Relaxed structures from a DFT study of the CsCl-type RuAl(110) / 7.9 O atoms per nm² / CsCl-type RuAl(110) junction

They can include metastable forms and reference structures, such as a clean host or a free molecule. Learned potentials proposed many of the starting structures, and made any amorphous part.

One of the parted halves (24 Al, 5 O and 24 Ru atoms), relaxed in r2SCAN with the first 20 atoms held:
53
Lattice="7.3069 0 0 2.4356 8.6113 0 0 0 35" pbc="T T F"
Ru 3.653 0 6.5
Al 6.089 0.861 6.5
Ru 1.218 1.722 6.5
Al 3.653 2.583 6.5
Ru 6.089 3.445 6.5
Al 1.218 4.306 6.5
Ru 3.653 5.167 6.5
Al 6.089 6.028 6.5
Ru 8.525 6.889 6.5
Al 3.653 7.75 6.5
Ru 0 0 8.609
Al 2.436 0.861 8.609
Ru 4.871 1.722 8.609
Al 7.307 2.583 8.609
Ru 2.436 3.445 8.609
Al 4.871 4.306 8.609
Ru 7.307 5.167 8.609
Al 2.436 6.028 8.609
Ru 4.871 6.889 8.609
Al 7.307 7.75 8.609
Al 6.072 0.873 10.715
Ru 1.237 1.704 10.733
Al 3.67 2.556 10.733
Ru 6.083 3.446 10.701
Al 1.214 4.286 10.666
Ru 3.644 5.181 10.662
Al 6.107 6.025 10.704
Ru 8.52 6.872 10.707
Al 3.652 7.769 10.677
Ru 3.654 0.004 10.769
Al 7.339 2.579 12.73
Al 4.795 4.358 12.697
Ru 2.431 3.458 12.816
Al 2.441 6.032 12.764
Ru 4.887 6.899 12.836
Al 7.325 7.754 12.82
Ru 9.721 8.599 12.819
Al 2.428 0.867 12.941
Ru 7.318 5.102 12.883
Ru 4.941 1.786 12.959
Ru 3.576 5.184 14.845
Ru 6.236 6.208 14.849
Ru 5.801 3.857 14.853
Ru 8.557 6.809 14.905
O 2.387 0.731 14.972
Al 3.841 7.847 14.963
Al 6.597 1.17 15.112
Al 3.251 2.259 15.071
Al 8.418 4.091 15.061
O 4.955 1.88 15.334
O 7.409 2.69 15.568
O 9.625 8.29 15.899
O 2.637 3.665 15.953

One of the parted halves (24 Al, 1 O and 24 Ru atoms), relaxed in r2SCAN with the first 20 atoms held:
49
Lattice="7.3069 0 0 2.4356 8.6113 0 0 0 35" pbc="T T F"
Ru 3.653 0 6.5
Al 6.089 0.861 6.5
Ru 1.218 1.722 6.5
Al 3.653 2.583 6.5
Ru 6.089 3.445 6.5
Al 1.218 4.306 6.5
Ru 3.653 5.167 6.5
Al 6.089 6.028 6.5
Ru 8.525 6.889 6.5
Al 3.653 7.75 6.5
Ru 0 0 8.609
Al 2.436 0.861 8.609
Ru 4.871 1.722 8.609
Al 7.307 2.583 8.609
Ru 2.436 3.445 8.609
Al 4.871 4.306 8.609
Ru 7.307 5.167 8.609
Al 2.436 6.028 8.609
Ru 4.871 6.889 8.609
Al 7.307 7.75 8.609
Al 6.102 0.847 10.692
Ru 1.203 1.719 10.719
Al 3.625 2.583 10.69
Ru 6.091 3.453 10.702
Al 1.24 4.279 10.682
Ru 3.657 5.175 10.712
Al 6.086 6.031 10.695
Ru 8.521 6.868 10.72
Al 3.631 7.768 10.7
Ru 6.087 8.602 10.732
Al 2.419 0.861 12.776
Ru 4.868 1.724 12.775
Al 7.29 2.578 12.815
Al 4.849 4.309 12.789
Ru 7.309 5.16 12.808
Al 2.44 6.01 12.816
Al 7.299 7.747 12.818
Ru 7.31 0.017 12.903
Ru 2.396 3.408 12.881
Ru 4.874 6.898 12.859
Al 3.736 2.651 14.838
Ru 6.165 6.084 14.848
Al 5.838 0.718 14.889
Ru 6.06 3.607 14.874
Al 8.517 4.335 14.933
Ru 3.647 5.173 14.921
Ru 8.458 6.846 14.927
Al 3.593 7.621 14.885
O 5.072 1.988 15.899

One of the parted halves (24 Al, 4 O and 24 Ru atoms), relaxed in r2SCAN with the first 20 atoms held:
52
Lattice="7.3069 0 0 2.4356 8.6113 0 0 0 35" pbc="T T F"
Al 3.889 0.393 23.576
Ru 6.324 1.254 23.576
Al 1.453 2.115 23.576
Ru 3.889 2.976 23.576
Al 6.324 3.837 23.576
Ru 1.453 4.698 23.576
Al 3.889 5.559 23.576
Ru 6.324 6.421 23.576
Al 8.76 7.282 23.576
Ru 3.889 8.143 23.576
Al 0.235 0.393 25.685
Ru 2.671 1.254 25.685
Al 5.106 2.115 25.685
Ru 7.542 2.976 25.685
Al 2.671 3.837 25.685
Ru 5.106 4.698 25.685
Al 7.542 5.559 25.685
Ru 2.671 6.421 25.685
Al 5.106 7.282 25.685
Ru 7.542 8.143 25.685
O 6.103 0.973 16.252
O 4.047 3.206 16.27
O 3.727 7.994 16.731
Al 0.346 0.844 17.133
Al 5.025 2.049 17.209
O 1.448 2.219 17.223
Al 2.556 3.619 17.197
Al 5.29 7.255 17.196
Ru 5.123 4.756 17.305
Ru 2.664 6.217 17.3
Ru 7.669 7.974 17.318
Ru 7.465 5.503 17.376
Al 1.456 2.104 19.247
Al 3.875 0.374 19.345
Ru 3.86 8.103 19.333
Ru 6.289 1.242 19.367
Ru 3.92 2.972 19.4
Al 6.34 3.832 19.353
Ru 1.472 4.689 19.357
Al 3.893 5.536 19.403
Ru 6.3 6.431 19.386
Al 8.761 7.268 19.411
Ru 2.667 1.262 21.424
Ru 7.561 2.976 21.42
Al 0.249 0.403 21.47
Al 5.114 2.118 21.52
Al 2.688 3.826 21.522
Ru 5.123 4.721 21.48
Al 7.545 5.556 21.498
Ru 2.671 6.423 21.487
Al 5.08 7.317 21.506
Ru 7.531 8.132 21.479

One of the parted halves (24 Al, 4 O and 24 Ru atoms), relaxed in r2SCAN with the first 20 atoms held:
52
Lattice="7.3069 0 0 2.4356 8.6113 0 0 0 35" pbc="T T F"
Ru 3.653 0 6.5
Al 6.089 0.861 6.5
Ru 1.218 1.722 6.5
Al 3.653 2.583 6.5
Ru 6.089 3.445 6.5
Al 1.218 4.306 6.5
Ru 3.653 5.167 6.5
Al 6.089 6.028 6.5
Ru 8.525 6.889 6.5
Al 3.653 7.75 6.5
Ru 0 0 8.609
Al 2.436 0.861 8.609
Ru 4.871 1.722 8.609
Al 7.307 2.583 8.609
Ru 2.436 3.445 8.609
Al 4.871 4.306 8.609
Ru 7.307 5.167 8.609
Al 2.436 6.028 8.609
Ru 4.871 6.889 8.609
Al 7.307 7.75 8.609
Al 6.082 0.858 10.664
Al 3.64 2.573 10.715
Ru 6.1 3.455 10.706
Al 1.244 4.27 10.68
Ru 3.653 5.162 10.699
Al 6.085 6.031 10.686
Ru 8.507 6.865 10.704
Al 3.635 7.761 10.663
Ru 3.634 -0.001 10.765
Ru 1.222 1.714 10.762
Ru 7.274 0.003 12.785
Ru 4.907 1.73 12.819
Al 7.319 2.601 12.841
Al 4.872 4.315 12.773
Ru 7.329 5.156 12.8
Al 2.428 6.05 12.78
Ru 4.849 6.895 12.827
Al 7.289 7.753 12.832
Al 2.431 0.869 12.936
Ru 2.464 3.483 12.856
Ru 6.163 6.085 14.809
Ru 5.96 3.612 14.869
Ru 3.66 5.37 14.881
Ru 8.506 6.829 14.88
O 2.44 0.752 14.962
Al 6.17 0.928 14.976
Al 3.548 2.122 15.047
Al 8.335 4.334 14.99
Al 3.766 7.966 14.988
O 2.594 3.585 15.424
O 5.092 2.003 15.937
O 9.582 8.381 15.914

One of the parted halves (24 Al, 1 O and 24 Ru atoms), relaxed in r2SCAN with the first 20 atoms held:
49
Lattice="7.3069 0 0 2.4356 8.6113 0 0 0 35" pbc="T T F"
Al 3.889 0.393 23.576
Ru 6.324 1.254 23.576
Al 1.453 2.115 23.576
Ru 3.889 2.976 23.576
Al 6.324 3.837 23.576
Ru 1.453 4.698 23.576
Al 3.889 5.559 23.576
Ru 6.324 6.421 23.576
Al 8.76 7.282 23.576
Ru 3.889 8.143 23.576
Al 0.235 0.393 25.685
Ru 2.671 1.254 25.685
Al 5.106 2.115 25.685
Ru 7.542 2.976 25.685
Al 2.671 3.837 25.685
Ru 5.106 4.698 25.685
Al 7.542 5.559 25.685
Ru 2.671 6.421 25.685
Al 5.106 7.282 25.685
Ru 7.542 8.143 25.685
O 1.358 2.066 16.686
Al 2.272 3.479 17.197
Al 0.423 0.685 17.258
Al 5.03 2.015 17.312
Ru 4.868 4.697 17.303
Ru 7.331 5.497 17.314
Ru 2.687 6.213 17.272
Al 5.252 7.287 17.263
Ru 7.786 8.04 17.339
Al 3.872 0.401 19.338
Ru 3.857 3.009 19.301
Al 6.333 3.796 19.325
Ru 1.427 4.673 19.295
Ru 3.918 8.13 19.28
Ru 6.313 1.228 19.357
Al 3.861 5.58 19.444
Ru 6.343 6.404 19.383
Al 8.817 7.247 19.417
Al 1.446 2.086 19.465
Al 0.255 0.398 21.477
Ru 2.688 1.247 21.462
Al 5.1 2.126 21.471
Ru 7.531 2.988 21.461
Al 2.677 3.823 21.493
Ru 5.123 4.721 21.465
Al 7.556 5.551 21.488
Ru 2.668 6.414 21.503
Al 5.086 7.31 21.506
Ru 7.541 8.137 21.463

One of the parted halves (24 Al, 5 O and 24 Ru atoms), relaxed in r2SCAN with the first 20 atoms held:
53
Lattice="7.3069 0 0 2.4356 8.6113 0 0 0 35" pbc="T T F"
Ru 3.653 0 6.5
Al 6.089 0.861 6.5
Ru 1.218 1.722 6.5
Al 3.653 2.583 6.5
Ru 6.089 3.445 6.5
Al 1.218 4.306 6.5
Ru 3.653 5.167 6.5
Al 6.089 6.028 6.5
Ru 8.525 6.889 6.5
Al 3.653 7.75 6.5
Ru 0 0 8.609
Al 2.436 0.861 8.609
Ru 4.871 1.722 8.609
Al 7.307 2.583 8.609
Ru 2.436 3.445 8.609
Al 4.871 4.306 8.609
Ru 7.307 5.167 8.609
Al 2.436 6.028 8.609
Ru 4.871 6.889 8.609
Al 7.307 7.75 8.609
Al 6.077 0.868 10.745
Ru 1.214 1.715 10.691
Al 3.661 2.562 10.729
Ru 6.08 3.444 10.706
Al 1.222 4.284 10.686
Ru 3.643 5.186 10.667
Al 6.1 6.028 10.72
Ru 8.52 6.874 10.717
Al 3.655 7.77 10.686
Ru 6.11 8.606 10.732
Al 2.437 0.879 12.737
Al 7.326 2.561 12.73
Al 4.776 4.365 12.694
Ru 2.417 3.422 12.839
Al 2.441 6.017 12.764
Al 7.341 7.774 12.827
Ru 7.302 5.103 12.892
Ru 4.888 6.937 12.901
Ru 2.462 8.603 12.868
Ru 4.895 1.778 12.989
Ru 5.781 3.869 14.848
Ru 3.575 5.177 14.856
Ru 6.254 6.227 14.859
Ru 8.58 6.778 14.918
Al 6.597 1.167 15.118
Al 8.415 4.056 15.062
Al 3.86 7.893 15.096
Al 3.188 2.019 15.237
O 4.953 1.889 15.279
O 7.385 2.691 15.596
O 2.456 0.538 15.685
O 2.66 3.592 15.875
O 9.539 8.261 15.917

One of the parted halves (24 Al and 24 Ru atoms), relaxed in r2SCAN with the first 20 atoms held:
48
Lattice="7.3069 0 0 2.4356 8.6113 0 0 0 35" pbc="T T F"
Al 3.889 0.393 23.576
Ru 6.324 1.254 23.576
Al 1.453 2.115 23.576
Ru 3.889 2.976 23.576
Al 6.324 3.837 23.576
Ru 1.453 4.698 23.576
Al 3.889 5.559 23.576
Ru 6.324 6.421 23.576
Al 8.76 7.282 23.576
Ru 3.889 8.143 23.576
Al 0.235 0.393 25.685
Ru 2.671 1.254 25.685
Al 5.106 2.115 25.685
Ru 7.542 2.976 25.685
Al 2.671 3.837 25.685
Ru 5.106 4.698 25.685
Al 7.542 5.559 25.685
Ru 2.671 6.421 25.685
Al 5.106 7.282 25.685
Ru 7.542 8.143 25.685
Al 5.125 7.213 17.227
Al 5.041 2.044 17.314
Al 2.676 3.934 17.311
Ru 5.133 4.656 17.268
Ru 7.443 5.451 17.319
Ru 2.678 6.391 17.259
Ru 7.556 8.031 17.339
Al 0.132 0.24 17.391
Ru 3.854 2.978 19.345
Ru 1.435 4.678 19.335
Ru 3.934 8.141 19.33
Al 3.901 0.388 19.375
Ru 6.327 1.266 19.352
Al 1.452 2.098 19.411
Al 6.32 3.815 19.354
Al 3.878 5.565 19.367
Ru 6.323 6.401 19.361
Al 8.776 7.267 19.396
Al 0.25 0.405 21.474
Ru 2.684 1.256 21.462
Al 5.11 2.118 21.484
Ru 7.543 2.99 21.457
Al 2.683 3.828 21.505
Ru 5.112 4.719 21.463
Al 7.544 5.561 21.487
Ru 2.671 6.417 21.477
Al 5.096 7.305 21.509
Ru 7.546 8.136 21.48

One of the parted halves (24 Al, 1 O and 24 Ru atoms, net moment 3.3 μB), relaxed in r2SCAN with the first 20 atoms held:
49
Lattice="7.3069 0 0 2.4356 8.6113 0 0 0 35" pbc="T T F"
Ru 3.653 0 6.5
Al 6.089 0.861 6.5
Ru 1.218 1.722 6.5
Al 3.653 2.583 6.5
Ru 6.089 3.445 6.5
Al 1.218 4.306 6.5
Ru 3.653 5.167 6.5
Al 6.089 6.028 6.5
Ru 8.525 6.889 6.5
Al 3.653 7.75 6.5
Ru 0 0 8.609
Al 2.436 0.861 8.609
Ru 4.871 1.722 8.609
Al 7.307 2.583 8.609
Ru 2.436 3.445 8.609
Al 4.871 4.306 8.609
Ru 7.307 5.167 8.609
Al 2.436 6.028 8.609
Ru 4.871 6.889 8.609
Al 7.307 7.75 8.609
Al 6.103 0.849 10.69
Ru 1.205 1.722 10.718
Al 3.628 2.585 10.688
Ru 6.095 3.455 10.702
Al 1.243 4.282 10.689
Ru 3.659 5.178 10.712
Al 6.091 6.032 10.696
Ru 8.523 6.87 10.717
Al 3.633 7.772 10.705
Ru 6.088 8.607 10.73
Al 2.42 0.856 12.776
Ru 4.871 1.729 12.773
Al 7.298 2.584 12.812
Al 4.857 4.315 12.792
Ru 7.308 5.165 12.812
Al 2.444 6.01 12.811
Al 7.298 7.747 12.81
Ru 7.297 0.026 12.9
Ru 2.41 3.403 12.877
Ru 4.884 6.898 12.855
Al 3.729 2.652 14.842
Al 5.826 0.696 14.894
Ru 6.064 3.578 14.876
Al 8.52 4.325 14.916
Ru 3.66 5.174 14.922
Ru 6.176 6.071 14.877
Ru 8.496 6.84 14.914
Al 3.602 7.631 14.865
O 5.056 1.968 15.896

One of the parted halves (24 Al, 4 O and 24 Ru atoms, net moment 2.3 μB), relaxed in r2SCAN with the first 20 atoms held:
52
Lattice="7.3069 0 0 2.4356 8.6113 0 0 0 35" pbc="T T F"
Al 3.889 0.393 23.576
Ru 6.324 1.254 23.576
Al 1.453 2.115 23.576
Ru 3.889 2.976 23.576
Al 6.324 3.837 23.576
Ru 1.453 4.698 23.576
Al 3.889 5.559 23.576
Ru 6.324 6.421 23.576
Al 8.76 7.282 23.576
Ru 3.889 8.143 23.576
Al 0.235 0.393 25.685
Ru 2.671 1.254 25.685
Al 5.106 2.115 25.685
Ru 7.542 2.976 25.685
Al 2.671 3.837 25.685
Ru 5.106 4.698 25.685
Al 7.542 5.559 25.685
Ru 2.671 6.421 25.685
Al 5.106 7.282 25.685
Ru 7.542 8.143 25.685
O 6.111 0.986 16.243
O 4.044 3.2 16.265
O 3.742 8.011 16.787
Al 0.341 0.859 17.14
Al 5.029 2.053 17.209
O 1.446 2.226 17.218
Al 2.556 3.616 17.196
Al 5.307 7.259 17.209
Ru 5.092 4.754 17.309
Ru 2.655 6.217 17.313
Ru 7.687 7.985 17.314
Ru 7.464 5.488 17.356
Al 3.876 0.374 19.343
Al 1.459 2.114 19.25
Ru 3.857 8.11 19.325
Ru 6.289 1.246 19.367
Ru 3.925 2.973 19.4
Al 6.343 3.835 19.354
Ru 1.48 4.702 19.352
Al 3.904 5.54 19.414
Ru 6.311 6.429 19.379
Al 8.755 7.281 19.425
Ru 2.666 1.26 21.423
Ru 7.559 2.972 21.417
Al 0.248 0.4 21.471
Al 5.111 2.117 21.521
Al 2.684 3.824 21.519
Ru 5.125 4.718 21.483
Al 7.546 5.554 21.498
Ru 2.672 6.424 21.488
Al 5.08 7.314 21.5
Ru 7.528 8.132 21.481
